Relaxed crystal structures

CaHo2S4 (Pnma), relaxed in r2SCANh:
{"group": "Pnma", "cell": {"a": 12.915, "b": 3.875, "c": 13.064}, "sites": [["Ca", "4c", 0.1304, 0.25, 0.0825], ["Ho", "4c", 0.3537, 0.25, 0.2971], ["Ho", "4c", 0.3923, 0.25, 0.9168], ["S", "4c", 0.0296, 0.25, 0.882], ["S", "4c", 0.2432, 0.25, 0.4739], ["S", "4c", 0.2823, 0.25, 0.7376], ["S", "4c", 0.4666, 0.25, 0.1175]]}

Ca2SiS4 (Pnma), relaxed in r2SCANh:
{"group": "Pnma", "cell": {"a": 13.595, "b": 8.192, "c": 6.21}, "sites": [["Ca", "4a", 0, 0, 0], ["Ca", "4c", 0.2732, 0.25, 0.9831], ["Si", "4c", 0.0934, 0.25, 0.4057], ["S", "4c", 0.0928, 0.25, 0.7454], ["S", "4c", 0.4473, 0.25, 0.2218], ["S", "8d", 0.1669, 0.0442, 0.2691]]}

Ba2SiS4 (Pnma), relaxed in r2SCANh:
{"group": "Pnma", "cell": {"a": 8.941, "b": 6.796, "c": 12.196}, "sites": [["Ba", "4c", 0.6319, 0.25, 0.4165], ["Ba", "4c", -0.0192, 0.25, 0.672], ["Si", "4c", 0.231, 0.25, 0.4244], ["S", "4c", 0.9965, 0.25, 0.4057], ["S", "4c", 0.309, 0.25, 0.5889], ["S", "8d", 0.3237, -0.0038, 0.3531]]}

Sr2SiS4 (P21/m), relaxed in r2SCANh:
{"group": "P2_1/m", "cell": {"a": 6.595, "b": 6.654, "c": 8.254, "beta": 108.24}, "sites": [["Sr", "2e", 0.2161, 0.25, 0.5481], ["Sr", "2e", 0.2752, 0.25, 0.0707], ["Si", "2e", 0.2209, 0.75, 0.2967], ["S", "4f", 0.0102, -0.0018, 0.237], ["S", "2e", 0.417, 0.75, 0.1358], ["S", "2e", 0.3861, 0.75, 0.5614]]}

Mg2SiS4 (Pnma), relaxed in r2SCANh:
{"group": "Pnma", "cell": {"a": 12.702, "b": 7.424, "c": 5.918}, "sites": [["Mg", "4a", 0, 0, 0], ["Mg", "4c", 0.2687, 0.25, 0.9927], ["Si", "4c", 0.0895, 0.25, 0.4059], ["S", "4c", 0.0922, 0.25, 0.7608], ["S", "4c", 0.4351, 0.25, 0.2388], ["S", "8d", 0.1661, 0.0243, 0.2535]]}

Sr2SiS4 (Pnma), relaxed in r2SCANh:
{"group": "Pnma", "cell": {"a": 14.149, "b": 8.709, "c": 6.377}, "sites": [["Sr", "4a", 0, 0, 0], ["Sr", "4c", 0.2765, 0.25, 0.9783], ["Si", "4c", 0.0959, 0.25, 0.4082], ["S", "4c", 0.0927, 0.25, 0.7397], ["S", "4c", 0.4548, 0.25, 0.2124], ["S", "8d", 0.1674, 0.0552, 0.2811]]}

Ca2SiS4 (Fd-3m), relaxed in r2SCANh:
{"group": "Fd-3m", "origin": 2, "cell": {"a": 10.785}, "sites": [["Si", "8a", 0.125, 0.125, 0.125], ["Ca", "16d", 0.5, 0.5, 0.5], ["S", "32e", 0.2403, 0.2403, 0.2403]]}

Ba2SiS4 (P21/m), relaxed in r2SCANh:
{"group": "P2_1/m", "cell": {"a": 6.675, "b": 6.773, "c": 8.924, "beta": 108.81}, "sites": [["Ba", "2e", 0.2087, 0.25, 0.539], ["Ba", "2e", 0.2945, 0.25, 0.0778], ["Si", "2e", 0.2014, 0.75, 0.2851], ["S", "4f", -0.0004, -0.0017, 0.225], ["S", "2e", 0.4108, 0.75, 0.1489], ["S", "2e", 0.3499, 0.75, 0.5357]]}

Mg2SiS4 (I-42m), relaxed in r2SCANh:
{"group": "I-42m", "cell": {"a": 5.915, "c": 9.376}, "sites": [["Si", "2a", 0, 0, 0], ["Mg", "4d", 0, 0.5, 0.25], ["S", "8i", 0.2184, 0.2184, 0.1153]]}

Mg2SiS4 (Pna21), no spin, relaxed in r2SCANh:
{"group": "Pna2_1", "cell": {"a": 13.569, "b": 7.474, "c": 6.183}, "sites": [["Si", "4a", 0.4123, 0.264, 0], ["Mg", "4a", 0.431, 0.7747, -0.006], ["Mg", "4a", 0.1665, 0.0171, -0.0023], ["S", "4a", 0.4036, 0.2468, 0.3427], ["S", "4a", 0.5606, 0.2313, 0.8948], ["S", "4a", 0.3369, 0.0386, 0.8669], ["S", "4a", 0.3372, 0.499, 0.896]]}

Mg2SiS4 (R-3), no spin, relaxed in r2SCANh:
{"group": "R-3", "cell": {"a": 17.563, "c": 11.621}, "sites": [["Mg", "18f", 0.0093, 0.2033, 0.0873], ["Mg", "18f", 0.0269, 0.2187, 0.4203], ["Si", "18f", 0.2084, 0.1984, 0.2519], ["S", "18f", 0.1115, 0.2376, 0.2456], ["S", "18f", 0.3264, 0.3207, 0.2691], ["S", "18f", 0.1895, 0.1154, 0.3954], ["S", "18f", 0.1988, 0.1291, 0.0991]]}

Mg2SiS4 (Pna21), relaxed in r2SCAN:
{"group": "Pna2_1", "cell": {"a": 13.713, "b": 7.522, "c": 6.183}, "sites": [["Si", "4a", 0.1681, 0.0436, 0], ["Mg", "4a", 0.1744, 0.5368, -0.0054], ["Mg", "4a", 0.4185, 0.2984, -0.0077], ["S", "4a", 0.1632, 0.0567, 0.3432], ["S", "4a", 0.3158, 0.0392, 0.8934], ["S", "4a", 0.0873, 0.2653, 0.8757], ["S", "4a", 0.09, 0.8142, 0.8919]]}

Mg2SiS4 (Pmn21), relaxed in r2SCAN:
{"group": "Pmn2_1", "cell": {"a": 8.253, "b": 6.393, "c": 6.193}, "sites": [["Si", "2a", 0, 0.8173, 0], ["Mg", "4b", 0.2455, 0.3082, -0.0014], ["S", "2a", 0, 0.8139, 0.3435], ["S", "2a", 0, 0.1283, 0.8764], ["S", "4b", 0.2209, 0.6797, 0.8946]]}

Zn2SiS4 (I-42m), relaxed in r2SCANh:
{"group": "I-42m", "cell": {"a": 5.473, "c": 9.667}, "sites": [["Si", "2a", 0, 0, 0], ["Zn", "4d", 0, 0.5, 0.25], ["S", "8i", 0.2345, 0.2345, 0.1147]]}

Zn2SiS4 (Pmn21), relaxed in r2SCANh:
{"group": "Pmn2_1", "cell": {"a": 7.687, "b": 6.235, "c": 6.051}, "sites": [["Si", "2a", 0, 0.8211, 0], ["Zn", "4b", 0.2465, 0.3201, 0.0027], ["S", "2a", 0, 0.8224, 0.3519], ["S", "2a", 0, 0.1401, 0.8732], ["S", "4b", 0.2357, 0.6795, 0.8895]]}

Mg2SiS4 (Pnma), relaxed in r2SCAN:
{"group": "Pnma", "cell": {"a": 12.832, "b": 8.384, "c": 6.219}, "sites": [["Si", "4c", 0.0866, 0.25, 0.1453], ["Mg", "8d", 0.3384, 0.0177, 0.3444], ["S", "8d", 0.1542, 0.0289, 0.2421], ["S", "4c", 0.9334, 0.25, 0.2823], ["S", "4c", 0.0865, 0.25, 0.8022]]}

Mg2SiS4 (Pnma), relaxed in r2SCAN:
{"group": "Pnma", "cell": {"a": 12.633, "b": 8.491, "c": 6.18}, "sites": [["Si", "4c", 0.4104, 0.25, 0.3389], ["Mg", "8d", 0.1568, 0.5007, 0.3344], ["S", "8d", 0.3445, 0.033, 0.2324], ["S", "4c", 0.0716, 0.25, 0.2572], ["S", "4c", 0.0988, 0.75, 0.1831]]}

Zn2SiS4 (Pmc21), relaxed in r2SCAN:
{"group": "Pmc2_1", "cell": {"a": 7.704, "b": 6.216, "c": 12.094}, "sites": [["Si", "2a", 0, 0.0174, 0], ["Si", "2b", 0.5, 0.6272, 0.2513], ["Zn", "4c", 0.2473, 0.5194, 0.0025], ["Zn", "4c", 0.2506, 0.1245, 0.25], ["S", "2a", 0, -0.0275, 0.1749], ["S", "2a", 0, 0.3395, 0.9396], ["S", "4c", 0.236, 0.8771, 0.9436], ["S", "2b", 0.5, 0.6268, 0.4276], ["S", "2b", 0.5, 0.9478, 0.1876], ["S", "4c", 0.2641, 0.4858, 0.1948]]}

Zn2SiS4 (Pmc21), relaxed in r2SCANh:
{"group": "Pmc2_1", "cell": {"a": 7.709, "b": 6.213, "c": 12.09}, "sites": [["Si", "2a", 0, 0.0173, 0], ["Si", "2b", 0.5, 0.6268, 0.2513], ["Zn", "4c", 0.2472, 0.5192, 0.0025], ["Zn", "4c", 0.2506, 0.124, 0.2501], ["S", "2a", 0, -0.0272, 0.1746], ["S", "2a", 0, 0.3389, 0.9398], ["S", "4c", 0.2353, 0.8772, 0.9437], ["S", "2b", 0.5, 0.6262, 0.4272], ["S", "2b", 0.5, 0.9468, 0.1878], ["S", "4c", 0.2649, 0.4854, 0.1948]]}

Zn2SiS4 (I-4), relaxed in r2SCANh:
{"group": "I-4", "cell": {"a": 5.157, "c": 10.548}, "sites": [["Si", "2a", 0, 0, 0], ["Zn", "2b", 0, 0, 0.5], ["Zn", "2c", 0, 0.5, 0.25], ["S", "8g", 0.2432, 0.2204, 0.1236]]}

Zn2SiS4 (P-42m), relaxed in r2SCANh:
{"group": "P-42m", "cell": {"a": 5.394, "c": 4.85}, "sites": [["Si", "1a", 0, 0, 0], ["Zn", "2f", 0.5, 0, 0.5], ["S", "4n", 0.2429, 0.2429, 0.2209]]}
